Relaxed point defects in TaPd3 (I4/mmm)

Each is one defect in a periodic cell, named by the atoms that it adds and removes. Nearby atoms may have rearranged, and its site needn't be the most stable one. Unless it was free, the lattice is the bulk crystal's, which may come from another functional.

One Ta vacancy (Pd48Ta15), relaxed in r2SCAN:
63
Lattice="7.7886 7.7886 0 0 -7.7886 8.0075 15.5772 -15.5772 16.015" pbc="T T T"
Pd 1.932 1.932 0
Ta 3.894 3.894 0
Pd 5.856 5.856 0
Pd 3.896 1.947 2.002
Pd 5.841 3.893 2.002
Pd 0 -3.894 4.004
Pd 3.894 -3.894 4.004
Ta 1.942 -1.942 3.98
Ta 5.846 -1.942 4.028
Pd 3.894 0 4.004
Pd 7.789 0 4.017
Ta 9.731 1.942 4.028
Pd 3.896 -5.841 6.006
Pd 1.947 -3.893 6.006
Pd 5.841 -3.896 6.006
Pd 7.789 -1.951 5.973
Pd 3.893 -1.947 6.006
Pd 5.837 0 5.973
Pd 9.74 0 5.973
Pd 7.789 1.951 5.973
Ta 3.867 -7.789 8.008
Ta 7.789 -7.789 8.008
Pd 5.847 -5.847 8.008
Pd 9.731 -5.847 8.008
Ta 7.789 -3.867 8.008
Ta 11.683 -3.894 8.008
Pd 9.721 -1.932 8.008
Pd 13.635 -1.942 8.008
Pd 3.896 -9.736 10.009
Pd 7.789 -9.734 10.014
Pd 5.843 -7.789 10.014
Pd 9.734 -7.789 10.014
Pd 7.789 -5.843 10.014
Pd 11.681 -5.841 10.009
Pd 9.736 -3.896 10.009
Pd 13.63 -3.893 10.009
Pd 7.789 -11.683 12.011
Pd 11.683 -11.683 12.011
Ta 9.731 -9.731 12.035
Pd 11.683 -7.789 12.011
Ta 13.635 -5.846 11.987
Pd 11.681 -13.63 14.013
Pd 9.736 -11.684 14.013
Pd 13.63 -11.681 14.013
Pd 11.684 -9.736 14.013
Pd 15.577 -9.734 14.009
Pd 13.632 -7.789 14.009
Pd 17.522 -7.789 14.009
Pd 15.577 -5.843 14.009
Ta 11.71 -15.577 16.015
Pd 13.645 -13.645 16.015
Ta 15.577 -11.71 16.015
Pd 17.519 -9.731 16.015
Pd 11.681 -17.524 18.017
Pd 15.577 -17.528 18.05
Pd 13.626 -15.577 18.05
Pd 17.528 -15.577 18.05
Pd 15.577 -13.626 18.05
Pd 17.524 -11.681 18.017
Ta 13.635 -17.519 19.995
Pd 15.577 -15.577 20.005
Ta 17.519 -13.635 19.995
Ta 21.424 -13.635 20.043
